Relaxed crystal structures

Gd2Mo2C3 (C2/m), relaxed in PBE:
{"group": "C2/m", "cell": {"a": 11.888, "b": 3.367, "c": 5.776, "beta": 113.38}, "sites": [["Gd", "4i", 0.3912, 0, 0.1795], ["Mo", "4i", 0.1584, 0, 0.3245], ["C", "2a", 0, 0, 0], ["C", "4i", 0.2496, 0, 0.7309]]}

V3MoC4 (Pm-3m), relaxed in PBE:
{"group": "Pm-3m", "cell": {"a": 4.218}, "sites": [["Mo", "1a", 0, 0, 0], ["V", "3c", 0, 0.5, 0.5], ["C", "1b", 0.5, 0.5, 0.5], ["C", "3d", 0.5, 0, 0]]}

V2MoB6 (P6/mmm), relaxed in PBE:
{"group": "P6/mmm", "cell": {"a": 5.244, "c": 3.092}, "sites": [["Mo", "1a", 0, 0, 0], ["V", "2c", "1/3", "2/3", 0], ["B", "6k", 0.3371, 0, 0.5]]}

V2MoB6 (R-3m), relaxed in PBE:
{"group": "R-3m", "cell": {"a": 3.003, "c": 57.261}, "sites": [["V", "6c", 0, 0, 0.0264], ["V", "6c", 0, 0, 0.0791], ["Mo", "6c", 0, 0, 0.1334], ["B", "6c", 0, 0, 0.1722], ["B", "6c", 0, 0, 0.2275], ["B", "6c", 0, 0, 0.2805], ["B", "6c", 0, 0, 0.3334], ["B", "6c", 0, 0, 0.3861], ["B", "6c", 0, 0, 0.4387]]}

MoCrB8 (P2/m), relaxed in PBE:
{"group": "P2/m", "cell": {"a": 4.877, "b": 2.911, "c": 5.629, "beta": 89.99}, "sites": [["Cr", "1a", 0, 0, 0], ["Mo", "1h", 0.5, 0.5, 0.5], ["B", "2m", 0.1735, 0, 0.6501], ["B", "2m", 0.199, 0, 0.328], ["B", "2n", 0.3141, 0.5, 0.1415], ["B", "2n", 0.2858, 0.5, 0.8381]]}

V2MoB6 (C2/m), relaxed in PBE:
{"group": "C2/m", "cell": {"a": 8.121, "b": 3.024, "c": 6.082, "beta": 99.66}, "sites": [["Mo", "2a", 0, 0, 0], ["V", "4i", 0.3333, 0, 0.3329], ["B", "4i", 0.2753, 0, 0.9407], ["B", "4i", 0.0588, 0, 0.3945], ["B", "4i", 0.6168, 0, 0.2866]]}
